Relaxed structures from a DFT study of SiH3 adsorbed on Si-terminated NiSi2(111) precovered with 3.3 acac per nm²

They can include metastable forms and reference structures, such as a clean host or a free molecule. Learned potentials proposed many of the starting structures, and made any amorphous part.

A slab (C25H35Ni48O10Si96), relaxed in rev-vdW-DF2 with the first 72 atoms held:
214
Lattice="13.3188 0 0 -6.6594 11.5344 0 0 0 32.5" pbc="T T F"
Si 2.22 0 6
Si 8.879 0 6
Si -1.11 1.922 6
Si 5.549 1.922 6
Si 2.22 3.845 6
Si 8.879 3.845 6
Si -1.11 5.767 6
Si 5.55 5.767 6
Si -4.44 7.69 6
Si 2.22 7.69 6
Si -1.11 9.612 6
Si 5.55 9.612 6
Ni 4.44 0 6.785
Ni 11.099 0 6.785
Ni 1.11 1.922 6.785
Ni 7.769 1.922 6.785
Ni -2.22 3.845 6.785
Ni 4.44 3.845 6.785
Ni 1.11 5.767 6.785
Ni 7.769 5.767 6.785
Ni -2.22 7.69 6.785
Ni 4.44 7.69 6.785
Ni -5.549 9.612 6.785
Ni 1.11 9.612 6.785
Si 0 0 7.57
Si 6.659 0 7.57
Si 3.33 1.922 7.57
Si 9.989 1.922 7.57
Si 0 3.845 7.57
Si 6.659 3.845 7.57
Si -3.33 5.767 7.57
Si 3.33 5.767 7.57
Si 0 7.69 7.57
Si 6.659 7.69 7.57
Si -3.33 9.612 7.57
Si 3.33 9.612 7.57
Si 4.44 0 9.139
Si 11.099 0 9.139
Si 1.11 1.922 9.139
Si 7.769 1.922 9.139
Si -2.22 3.845 9.139
Si 4.44 3.845 9.139
Si 1.11 5.767 9.139
Si 7.769 5.767 9.139
Si -2.22 7.69 9.139
Si 4.44 7.69 9.139
Si -5.549 9.612 9.139
Si 1.11 9.612 9.139
Ni 0 0 9.924
Ni 6.659 0 9.924
Ni 3.33 1.922 9.924
Ni 9.989 1.922 9.924
Ni 0 3.845 9.924
Ni 6.659 3.845 9.924
Ni -3.33 5.767 9.924
Ni 3.33 5.767 9.924
Ni 0 7.69 9.924
Ni 6.659 7.69 9.924
Ni -3.33 9.612 9.924
Ni 3.33 9.612 9.924
Si 2.22 0 10.709
Si 8.879 0 10.709
Si -1.11 1.922 10.709
Si 5.549 1.922 10.709
Si 2.22 3.845 10.709
Si 8.879 3.845 10.709
Si -1.11 5.767 10.709
Si 5.55 5.767 10.709
Si -4.44 7.69 10.709
Si 2.22 7.69 10.709
Si -1.11 9.612 10.709
Si 5.55 9.612 10.709
Si 0.005 -0.001 12.301
Si 6.664 0.017 12.294
Si 3.337 1.921 12.281
Si 10.002 1.945 12.3
Si -0.003 3.847 12.296
Si 6.67 3.863 12.308
Si 3.358 5.776 12.288
Si 9.973 5.782 12.303
Si -0.003 7.713 12.295
Si 6.662 7.708 12.299
Si -3.332 9.623 12.285
Si 3.356 9.636 12.294
Ni 8.893 0.02 13.016
Ni -1.098 1.924 13.036
Ni 5.544 1.931 13.037
Ni 2.241 3.835 13.043
Ni -1.13 5.782 13.03
Ni 5.56 5.788 13.048
Ni -4.444 7.714 13.039
Ni 2.245 7.71 13.011
Ni -1.123 9.627 13.036
Ni -4.432 11.533 13.05
Ni 8.887 3.857 13.079
Ni 5.555 9.618 13.081
Si 1.115 5.778 13.672
Si 1.115 9.628 13.781
Si 4.441 0.007 13.876
Si 11.097 0.023 13.885
Si 1.111 1.911 13.854
Si 7.765 1.927 13.857
Si -2.204 3.843 13.891
Si 4.472 3.859 13.885
Si 7.77 5.793 13.892
Si -2.237 7.701 13.884
Si 4.442 7.692 13.936
Si -5.548 9.622 13.917
Si 8.875 0.018 15.445
Si 2.241 3.863 15.436
Si 2.216 7.718 15.449
Si 2.238 0.005 15.458
Si -1.086 1.933 15.49
Si 5.554 1.935 15.461
Si 8.908 3.855 15.536
Si -1.126 5.774 15.49
Si 5.565 5.809 15.525
Si -4.444 7.729 15.473
Si -1.13 9.625 15.473
Si 5.539 9.626 15.534
Ni 1.083 5.816 15.868
Ni 1.086 9.635 16.021
Ni 1.147 1.931 16.137
Ni 7.759 1.915 16.122
Ni 4.46 0.002 16.175
Ni 11.069 0.035 16.175
Ni -2.151 3.842 16.182
Ni 4.473 3.88 16.186
Ni 7.8 5.816 16.167
Ni -2.227 7.7 16.176
Ni -5.547 9.65 16.216
Ni 4.375 7.697 16.259
Si 3.373 1.934 16.894
Si 0.04 7.712 16.869
Si 13.259 0.077 16.994
Si 0.19 3.949 17.009
Si 6.729 3.877 16.988
Si -3.261 5.744 17.015
Si 3.147 5.691 17.029
Si 6.598 7.761 17.047
Si 3.258 9.677 16.961
Si 0.051 11.513 17.02
Si 9.953 1.991 17.051
Si -3.271 9.613 17.05
H -4.566 11.452 18.296
H 8.717 7.414 18.362
O 2.385 5.334 18.512
O 0.42 7.578 18.525
O 2.637 10.123 18.558
O 9.702 2.417 18.732
O 7.158 3.872 18.692
O 13.013 0.275 18.796
C 1.158 4.58 18.76
O -3.116 5.508 18.816
O -0.067 11.354 18.765
O 6.36 7.874 18.861
O -3.043 9.61 18.905
H 2.267 2.729 19.077
C 8.422 6.912 19.287
C -4.83 11.035 19.27
H 4.86 2.481 19.447
C -0.138 6.703 19.422
C 0.17 5.394 19.509
C 1.537 3.363 19.601
C 6.888 3.061 19.703
C 9.318 5.913 19.685
C 7.131 7.204 19.697
H 2.772 7.485 19.662
C 2.302 9.556 19.681
C -3.928 10.084 19.746
C -6.128 11.318 19.682
H 0.646 2.748 19.81
H -1.889 7.861 19.769
C 9.177 1.975 19.855
H 4.173 8.537 19.92
C 0.141 10.854 19.952
H 10.55 0.369 20.091
C 5.472 3.058 20.173
H 5.047 4.073 20.165
C 3.111 8.407 20.175
C 7.876 2.261 20.286
H -0.399 4.835 20.259
C -1.103 7.359 20.352
C 1.186 10.031 20.381
H 4.88 0.136 20.465
H 1.976 3.7 20.558
C 10.112 1.177 20.7
H 5.597 6.126 20.705
H -0.589 8.135 20.94
H 10.954 1.821 21.012
C 9.376 5.244 21.02
H -1.545 6.631 21.044
C 6.445 6.785 20.955
H 5.868 10.232 20.959
C 6.589 11.067 21.026
C -0.925 11.195 20.962
H 10.278 4.621 21.071
C -3.912 9.507 21.133
H 7.593 1.78 21.223
H 5.355 2.605 21.166
H 8.504 4.583 21.156
H -3.089 8.793 21.232
H 12.678 0.421 21.329
H 2.981 8.257 21.256
H -4.85 8.973 21.342
H 6.013 7.674 21.445
H 1.07 9.642 21.395
H -1.26 10.283 21.476
H 9.627 0.756 21.591
H 6.121 0.34 21.737
H 7.107 6.277 21.661
H 9.383 5.98 21.838
H -5.984 10.846 21.794
H -3.8 10.302 21.886

A slab (C25H35Ni48O10Si96), relaxed in rev-vdW-DF2 with the first 72 atoms held:
214
Lattice="13.3188 0 0 -6.6594 11.5344 0 0 0 32.5" pbc="T T F"
Si 2.22 0 6
Si 8.879 0 6
Si -1.11 1.922 6
Si 5.549 1.922 6
Si 2.22 3.845 6
Si 8.879 3.845 6
Si -1.11 5.767 6
Si 5.55 5.767 6
Si -4.44 7.69 6
Si 2.22 7.69 6
Si -1.11 9.612 6
Si 5.55 9.612 6
Ni 4.44 0 6.785
Ni 11.099 0 6.785
Ni 1.11 1.922 6.785
Ni 7.769 1.922 6.785
Ni -2.22 3.845 6.785
Ni 4.44 3.845 6.785
Ni 1.11 5.767 6.785
Ni 7.769 5.767 6.785
Ni -2.22 7.69 6.785
Ni 4.44 7.69 6.785
Ni -5.549 9.612 6.785
Ni 1.11 9.612 6.785
Si 0 0 7.57
Si 6.659 0 7.57
Si 3.33 1.922 7.57
Si 9.989 1.922 7.57
Si 0 3.845 7.57
Si 6.659 3.845 7.57
Si -3.33 5.767 7.57
Si 3.33 5.767 7.57
Si 0 7.69 7.57
Si 6.659 7.69 7.57
Si -3.33 9.612 7.57
Si 3.33 9.612 7.57
Si 4.44 0 9.139
Si 11.099 0 9.139
Si 1.11 1.922 9.139
Si 7.769 1.922 9.139
Si -2.22 3.845 9.139
Si 4.44 3.845 9.139
Si 1.11 5.767 9.139
Si 7.769 5.767 9.139
Si -2.22 7.69 9.139
Si 4.44 7.69 9.139
Si -5.549 9.612 9.139
Si 1.11 9.612 9.139
Ni 0 0 9.924
Ni 6.659 0 9.924
Ni 3.33 1.922 9.924
Ni 9.989 1.922 9.924
Ni 0 3.845 9.924
Ni 6.659 3.845 9.924
Ni -3.33 5.767 9.924
Ni 3.33 5.767 9.924
Ni 0 7.69 9.924
Ni 6.659 7.69 9.924
Ni -3.33 9.612 9.924
Ni 3.33 9.612 9.924
Si 2.22 0 10.709
Si 8.879 0 10.709
Si -1.11 1.922 10.709
Si 5.549 1.922 10.709
Si 2.22 3.845 10.709
Si 8.879 3.845 10.709
Si -1.11 5.767 10.709
Si 5.55 5.767 10.709
Si -4.44 7.69 10.709
Si 2.22 7.69 10.709
Si -1.11 9.612 10.709
Si 5.55 9.612 10.709
Si 0.004 0.003 12.301
Si 6.661 0.015 12.289
Si 3.334 1.923 12.281
Si 10.008 1.943 12.297
Si -0.005 3.847 12.295
Si 6.677 3.85 12.298
Si -3.341 5.785 12.298
Si 3.353 5.781 12.295
Si -0.006 7.712 12.292
Si 6.662 7.712 12.304
Si -3.326 9.63 12.283
Si 3.346 9.641 12.295
Ni 8.885 0.025 13.005
Ni -1.095 1.924 13.041
Ni 5.543 1.927 13.041
Ni 2.234 3.835 13.046
Ni -1.132 5.781 13.034
Ni 5.574 5.769 13.023
Ni -4.438 7.72 13.046
Ni 2.228 7.723 13.016
Ni -1.11 9.626 13.05
Ni 2.224 0.006 13.058
Ni 8.897 3.857 13.068
Ni 5.544 9.625 13.087
Si 1.111 5.781 13.676
Si 7.769 1.932 13.836
Si 1.12 9.646 13.847
Si 4.437 0.005 13.871
Si 11.087 0.03 13.893
Si 1.105 1.916 13.88
Si -2.198 3.84 13.901
Si 4.461 3.857 13.873
Si 7.778 5.784 13.878
Si -2.225 7.704 13.879
Si 4.444 7.674 13.866
Si -5.554 9.625 13.884
Si 8.866 0.058 15.426
Si 2.216 3.873 15.447
Si 2.223 0.008 15.468
Si -1.085 1.922 15.507
Si 5.537 1.939 15.46
Si 8.929 3.857 15.517
Si -1.13 5.782 15.495
Si 5.589 5.757 15.489
Si -4.431 7.73 15.458
Si 2.222 7.738 15.461
Si -1.108 9.64 15.474
Si 5.516 9.623 15.549
Ni 1.073 5.842 15.872
Ni 7.747 1.955 16.093
Ni 4.41 7.627 16.139
Ni 1.124 9.687 16.11
Ni 4.441 0.009 16.177
Ni 11.052 0.039 16.175
Ni 1.133 1.934 16.174
Ni -2.137 3.849 16.196
Ni 4.448 3.864 16.175
Ni 7.827 5.801 16.15
Ni -2.214 7.71 16.178
Ni 7.744 9.639 16.177
Si 3.351 1.939 16.908
Si 0.063 7.75 16.879
Si -3.338 9.619 16.936
Si 13.281 0.032 17.026
Si 6.643 0.079 17.011
Si 6.704 3.886 16.981
Si 0.17 3.976 17.028
Si -3.254 5.746 17.029
Si 3.139 5.693 17.036
Si 6.598 7.707 16.979
Si 3.364 9.573 16.96
Si 9.952 2.022 17.053
H 8.744 7.523 18.267
H 2.164 11.264 18.257
O 2.348 5.378 18.508
O 0.43 7.663 18.535
O 9.401 2.623 18.627
O 12.933 0.016 18.727
O 6.916 3.994 18.692
O 3.541 9.29 18.707
C 1.111 4.65 18.777
O -3.077 5.615 18.839
O 6.336 7.79 18.762
O 6.459 0.248 18.853
H 2.211 2.8 19.113
H -4.487 11.437 19.116
C 8.484 7.076 19.228
C 1.882 10.816 19.215
C -0.144 6.808 19.439
C 0.136 5.491 19.524
C 1.477 3.435 19.629
C 7.174 7.285 19.639
C 2.647 9.723 19.581
C 9.388 6.122 19.691
C 0.653 11.27 19.704
H 4.771 2.636 19.768
H 0.589 2.814 19.834
C 6.781 3.3 19.812
H -1.889 8.002 19.802
C 6.886 10.945 19.761
C 9.123 2.364 19.873
C -5.075 10.894 19.862
H 10.709 0.976 20.1
H -2.381 10.563 20.06
H 4.947 4.292 20.342
H -0.435 4.946 20.283
H 5.385 9.557 20.28
C 7.859 2.659 20.42
C 5.407 3.293 20.394
C -1.069 7.524 20.367
H 2.283 7.833 20.461
H 1.908 3.774 20.589
C 10.232 1.78 20.681
H 11.011 2.547 20.846
C 2.532 8.857 20.789
C 5.927 10.387 20.758
H 5.502 7.129 20.942
H -0.519 8.332 20.875
C -4.334 10.248 20.934
C 6.578 6.919 20.957
C -2.89 10.676 21.031
H 5.182 11.151 21.021
C 9.465 5.606 21.089
H -1.484 6.861 21.135
C 0.233 11.218 21.135
H -2.917 5.051 21.224
H 6.724 5.848 21.165
H 3.818 0.213 21.286
H 6.143 0.459 21.327
H 8.635 4.907 21.282
H 3.509 8.808 21.295
H 7.694 2.313 21.442
H 5.389 2.92 21.428
H -0.234 10.25 21.369
H 1.783 9.206 21.505
H 9.897 1.401 21.656
O -4.784 9.416 21.736
H 6.445 10.027 21.651
H 9.395 6.43 21.813
H 7.068 7.495 21.757
H -2.387 10.088 21.806
H 1.094 11.354 21.802

A slab (C25H35Ni48O10Si96), relaxed in rev-vdW-DF2 with the first 72 atoms held:
214
Lattice="13.3188 0 0 -6.6594 11.5344 0 0 0 32.5" pbc="T T F"
Si 2.22 0 6
Si 8.879 0 6
Si -1.11 1.922 6
Si 5.549 1.922 6
Si 2.22 3.845 6
Si 8.879 3.845 6
Si -1.11 5.767 6
Si 5.55 5.767 6
Si -4.44 7.69 6
Si 2.22 7.69 6
Si -1.11 9.612 6
Si 5.55 9.612 6
Ni 4.44 0 6.785
Ni 11.099 0 6.785
Ni 1.11 1.922 6.785
Ni 7.769 1.922 6.785
Ni -2.22 3.845 6.785
Ni 4.44 3.845 6.785
Ni 1.11 5.767 6.785
Ni 7.769 5.767 6.785
Ni -2.22 7.69 6.785
Ni 4.44 7.69 6.785
Ni -5.549 9.612 6.785
Ni 1.11 9.612 6.785
Si 0 0 7.57
Si 6.659 0 7.57
Si 3.33 1.922 7.57
Si 9.989 1.922 7.57
Si 0 3.845 7.57
Si 6.659 3.845 7.57
Si -3.33 5.767 7.57
Si 3.33 5.767 7.57
Si 0 7.69 7.57
Si 6.659 7.69 7.57
Si -3.33 9.612 7.57
Si 3.33 9.612 7.57
Si 4.44 0 9.139
Si 11.099 0 9.139
Si 1.11 1.922 9.139
Si 7.769 1.922 9.139
Si -2.22 3.845 9.139
Si 4.44 3.845 9.139
Si 1.11 5.767 9.139
Si 7.769 5.767 9.139
Si -2.22 7.69 9.139
Si 4.44 7.69 9.139
Si -5.549 9.612 9.139
Si 1.11 9.612 9.139
Ni 0 0 9.924
Ni 6.659 0 9.924
Ni 3.33 1.922 9.924
Ni 9.989 1.922 9.924
Ni 0 3.845 9.924
Ni 6.659 3.845 9.924
Ni -3.33 5.767 9.924
Ni 3.33 5.767 9.924
Ni 0 7.69 9.924
Ni 6.659 7.69 9.924
Ni -3.33 9.612 9.924
Ni 3.33 9.612 9.924
Si 2.22 0 10.709
Si 8.879 0 10.709
Si -1.11 1.922 10.709
Si 5.549 1.922 10.709
Si 2.22 3.845 10.709
Si 8.879 3.845 10.709
Si -1.11 5.767 10.709
Si 5.55 5.767 10.709
Si -4.44 7.69 10.709
Si 2.22 7.69 10.709
Si -1.11 9.612 10.709
Si 5.55 9.612 10.709
Si 0.006 0.013 12.291
Si 6.662 0.014 12.297
Si 3.333 1.934 12.28
Si 10.001 1.94 12.295
Si 0.014 3.861 12.294
Si 6.663 3.859 12.293
Si -3.329 5.783 12.292
Si 3.343 5.778 12.292
Si 0.005 7.709 12.292
Si 6.67 7.707 12.306
Si -3.321 9.627 12.289
Si 3.345 9.621 12.297
Ni 2.221 0.011 13.039
Ni 8.89 0.01 13.01
Ni -1.096 1.938 13.045
Ni 8.879 3.859 13.049
Ni -1.11 5.787 13.035
Ni 5.562 5.776 13.032
Ni -4.424 7.71 13.041
Ni 2.223 7.701 13.036
Ni -1.107 9.624 13.05
Ni 5.54 1.939 13.05
Ni 2.241 3.849 13.063
Ni 5.56 9.632 13.067
Si 4.437 0.006 13.85
Si 7.771 1.925 13.839
Si -2.217 3.86 13.838
Si 1.111 5.775 13.824
Si 11.095 0.023 13.874
Si 1.116 1.925 13.868
Si 4.458 3.868 13.915
Si 7.777 5.791 13.878
Si -2.211 7.699 13.905
Si 4.446 7.691 13.85
Si -5.534 9.621 13.897
Si 1.122 9.626 13.859
Si 2.22 0.012 15.441
Si 8.878 0.013 15.432
Si -1.103 1.942 15.466
Si 5.542 1.951 15.468
Si 2.253 3.858 15.48
Si 8.874 3.858 15.487
Si -1.101 5.776 15.456
Si 5.582 5.787 15.487
Si -4.41 7.717 15.477
Si 2.216 7.698 15.476
Si -1.095 9.621 15.491
Si 5.555 9.633 15.514
Ni 4.428 0.009 16.129
Ni 7.759 1.919 16.099
Ni -2.215 3.853 16.11
Ni 1.105 5.767 16.085
Ni 4.432 7.685 16.119
Ni 1.127 9.637 16.136
Ni 11.074 0.037 16.159
Ni 1.124 1.929 16.165
Ni 4.487 3.888 16.245
Ni 7.801 5.81 16.158
Ni -2.177 7.697 16.208
Ni -5.527 9.641 16.189
Si 3.355 1.927 16.9
Si -0.005 3.869 16.92
Si 6.629 0.05 16.953
Si 13.261 0.049 16.984
Si 9.954 1.989 17.007
Si 6.764 3.872 17.023
Si -3.265 5.749 17.004
Si 3.292 5.816 17.029
Si 0.083 7.716 17
Si 6.615 7.75 16.988
Si -3.252 9.615 17.033
Si 3.385 9.595 16.972
H 2.061 11.227 18.297
H -4.524 11.452 18.326
H 8.718 7.447 18.353
O 9.93 2.393 18.704
O 7.33 3.787 18.693
O 0.442 7.694 18.739
O 3.582 9.377 18.75
O 6.341 0.106 18.755
O 13.028 0.116 18.776
O -3.128 5.517 18.807
O 2.869 5.887 18.765
O 6.339 7.861 18.768
O -2.922 9.634 18.886
H 2.979 3.268 19.066
C 1.758 10.717 19.215
C 8.401 6.929 19.263
C -4.787 10.961 19.267
C 1.998 5.133 19.435
H 5.081 2.422 19.51
C 0.082 6.792 19.645
C 7.09 7.196 19.628
C 2.629 9.708 19.601
C -6.118 11.086 19.631
C 0.468 11.053 19.623
C 7.118 2.985 19.726
C 9.292 5.926 19.669
C -3.799 10.086 19.742
C 9.455 2.017 19.872
C 2.469 3.796 19.892
C 0.747 5.588 19.863
H -1.863 7.643 19.87
H 10.877 0.471 20.17
C 5.727 2.935 20.249
C 8.149 2.253 20.316
H 1.64 3.173 20.253
H 5.323 3.953 20.359
H 0.236 4.906 20.547
H 5.506 6.092 20.507
C -1.091 7.157 20.486
H 5.681 9.912 20.505
H 2.509 7.819 20.557
C 10.453 1.318 20.733
H 3.211 3.914 20.701
C 6.342 6.736 20.834
C 2.605 8.88 20.84
C 6.528 10.53 20.844
H 11.3 1.996 20.946
C 9.324 5.27 21.008
H -1.503 6.283 21.003
H -0.486 9.761 21.021
C -0.147 10.806 20.959
H 8.438 4.627 21.145
H 10.207 4.623 21.079
C -3.656 9.595 21.15
H -1.027 11.452 21.073
H 5.657 2.402 21.207
H 7.903 1.797 21.278
H 5.88 7.605 21.329
H -0.783 7.881 21.264
H -4.179 8.63 21.267
H 3.569 8.987 21.366
H -2.597 9.412 21.364
H 1.797 9.155 21.525
H 7.195 9.928 21.467
H 6.121 11.352 21.454
H 6.964 6.2 21.558
H 10.022 0.966 21.681
H 9.336 6.014 21.82
H 0.561 10.986 21.78
H -4.054 10.314 21.876

A slab (C25H35Ni48O10Si96), relaxed in rev-vdW-DF2 with the first 72 atoms held:
214
Lattice="13.3188 0 0 -6.6594 11.5344 0 0 0 32.5" pbc="T T F"
Si 2.22 0 6
Si 8.879 0 6
Si -1.11 1.922 6
Si 5.549 1.922 6
Si 2.22 3.845 6
Si 8.879 3.845 6
Si -1.11 5.767 6
Si 5.55 5.767 6
Si -4.44 7.69 6
Si 2.22 7.69 6
Si -1.11 9.612 6
Si 5.55 9.612 6
Ni 4.44 0 6.785
Ni 11.099 0 6.785
Ni 1.11 1.922 6.785
Ni 7.769 1.922 6.785
Ni -2.22 3.845 6.785
Ni 4.44 3.845 6.785
Ni 1.11 5.767 6.785
Ni 7.769 5.767 6.785
Ni -2.22 7.69 6.785
Ni 4.44 7.69 6.785
Ni -5.549 9.612 6.785
Ni 1.11 9.612 6.785
Si 0 0 7.57
Si 6.659 0 7.57
Si 3.33 1.922 7.57
Si 9.989 1.922 7.57
Si 0 3.845 7.57
Si 6.659 3.845 7.57
Si -3.33 5.767 7.57
Si 3.33 5.767 7.57
Si 0 7.69 7.57
Si 6.659 7.69 7.57
Si -3.33 9.612 7.57
Si 3.33 9.612 7.57
Si 4.44 0 9.139
Si 11.099 0 9.139
Si 1.11 1.922 9.139
Si 7.769 1.922 9.139
Si -2.22 3.845 9.139
Si 4.44 3.845 9.139
Si 1.11 5.767 9.139
Si 7.769 5.767 9.139
Si -2.22 7.69 9.139
Si 4.44 7.69 9.139
Si -5.549 9.612 9.139
Si 1.11 9.612 9.139
Ni 0 0 9.924
Ni 6.659 0 9.924
Ni 3.33 1.922 9.924
Ni 9.989 1.922 9.924
Ni 0 3.845 9.924
Ni 6.659 3.845 9.924
Ni -3.33 5.767 9.924
Ni 3.33 5.767 9.924
Ni 0 7.69 9.924
Ni 6.659 7.69 9.924
Ni -3.33 9.612 9.924
Ni 3.33 9.612 9.924
Si 2.22 0 10.709
Si 8.879 0 10.709
Si -1.11 1.922 10.709
Si 5.549 1.922 10.709
Si 2.22 3.845 10.709
Si 8.879 3.845 10.709
Si -1.11 5.767 10.709
Si 5.55 5.767 10.709
Si -4.44 7.69 10.709
Si 2.22 7.69 10.709
Si -1.11 9.612 10.709
Si 5.55 9.612 10.709
Si 0.002 0.001 12.3
Si 6.662 0.016 12.29
Si 3.334 1.922 12.281
Si 10.006 1.942 12.299
Si -0.003 3.845 12.296
Si 6.676 3.851 12.297
Si -3.339 5.782 12.299
Si 3.354 5.777 12.294
Si -0.004 7.712 12.292
Si 6.662 7.71 12.303
Si -3.324 9.629 12.282
Si 3.346 9.639 12.295
Ni 8.885 0.022 13.005
Ni -1.095 1.922 13.039
Ni 5.544 1.93 13.041
Ni -1.13 5.78 13.035
Ni 5.573 5.769 13.025
Ni -4.437 7.717 13.043
Ni 2.231 7.72 13.017
Ni -1.109 9.625 13.049
Ni 2.221 0.004 13.052
Ni 2.237 3.832 13.051
Ni 8.895 3.855 13.07
Ni 5.544 9.622 13.089
Si 1.113 5.779 13.678
Si 7.769 1.929 13.844
Si 1.121 9.642 13.845
Si 4.435 0.006 13.857
Si 11.086 0.027 13.888
Si 1.104 1.911 13.881
Si -2.199 3.837 13.895
Si 4.464 3.858 13.883
Si 7.778 5.784 13.877
Si -2.225 7.703 13.876
Si 4.444 7.672 13.877
Si -5.553 9.622 13.879
Si 8.867 0.049 15.429
Si 2.218 0.004 15.46
Si -1.091 1.917 15.509
Si 5.54 1.942 15.458
Si 2.221 3.867 15.453
Si 8.923 3.852 15.521
Si -1.128 5.779 15.497
Si 5.589 5.761 15.488
Si -4.428 7.729 15.453
Si 2.225 7.732 15.465
Si -1.108 9.638 15.474
Si 5.517 9.619 15.549
Ni 1.074 5.837 15.874
Ni 7.749 1.945 16.105
Ni 7.826 5.804 16.148
Ni 1.126 9.675 16.108
Ni 4.434 0.011 16.152
Ni 11.05 0.034 16.169
Ni 1.128 1.926 16.175
Ni -2.143 3.844 16.185
Ni 4.458 3.867 16.193
Ni 4.412 7.63 16.157
Ni -2.214 7.711 16.173
Ni 7.748 9.632 16.17
Si 3.351 1.934 16.901
Si 0.056 7.744 16.886
Si -3.34 9.625 16.942
Si 13.275 0.012 17.018
Si 6.633 0.061 16.986
Si 6.723 3.887 16.986
Si 0.168 3.967 17.021
Si -3.255 5.745 17.011
Si 3.143 5.696 17.038
Si 6.606 7.708 16.991
Si 3.361 9.584 16.968
Si 9.951 2.008 17.06
H 8.78 7.536 18.279
H 2.084 11.203 18.345
O 2.333 5.402 18.506
O 0.383 7.652 18.551
O 9.574 2.539 18.699
O 7.077 3.961 18.689
O 3.538 9.303 18.726
O 6.247 11.42 18.7
O 6.355 0.106 18.798
C 1.109 4.647 18.767
O -3.086 5.583 18.81
O 6.366 7.817 18.786
H 2.116 0.29 19.104
H 2.254 2.828 19.101
C 8.514 7.08 19.234
C 1.759 10.675 19.249
C -0.186 6.776 19.439
C 0.114 5.463 19.511
H 4.792 2.793 19.589
C 1.501 3.441 19.617
C 2.584 9.607 19.586
C 9.383 6.082 19.67
C 7.211 7.315 19.655
C 0.478 11.039 19.664
H 0.629 2.796 19.818
C 6.858 3.221 19.766
H -1.906 8.003 19.844
C 6.957 10.993 19.763
C 9.162 2.184 19.888
C -5.026 11.213 19.874
H 10.64 0.684 20.134
C 5.472 3.289 20.31
H -0.456 4.899 20.256
H 2.409 7.637 20.334
H 5.467 9.601 20.338
C 7.872 2.477 20.368
H 5.121 4.332 20.368
C -1.116 7.456 20.39
H 4.077 0.658 20.514
H 1.921 3.791 20.578
C 10.179 1.488 20.729
C 2.511 8.66 20.734
C 6.091 10.371 20.811
H 10.993 2.192 20.982
C 9.421 5.485 21.037
C 6.637 6.978 20.992
H 5.578 7.26 21.019
H -0.559 8.197 20.982
H -1.021 10.255 20.979
C -0.107 10.864 21.02
H -1.57 6.747 21.091
C -4.246 10.935 21.078
H 8.57 4.798 21.174
H 10.339 4.894 21.151
H 6.714 5.897 21.183
H 5.413 11.134 21.226
H 5.374 2.801 21.288
H 3.461 8.703 21.294
H 6.249 0.321 21.384
C 3.439 0.472 21.391
H 7.638 2.067 21.352
H 1.687 8.863 21.423
H 2.913 1.417 21.605
H 6.692 9.941 21.617
H 9.759 1.078 21.657
H 0.603 10.437 21.734
H 9.366 6.261 21.813
H 7.188 7.5 21.789
O -4.4 9.965 21.829
H 4.041 0.184 22.26
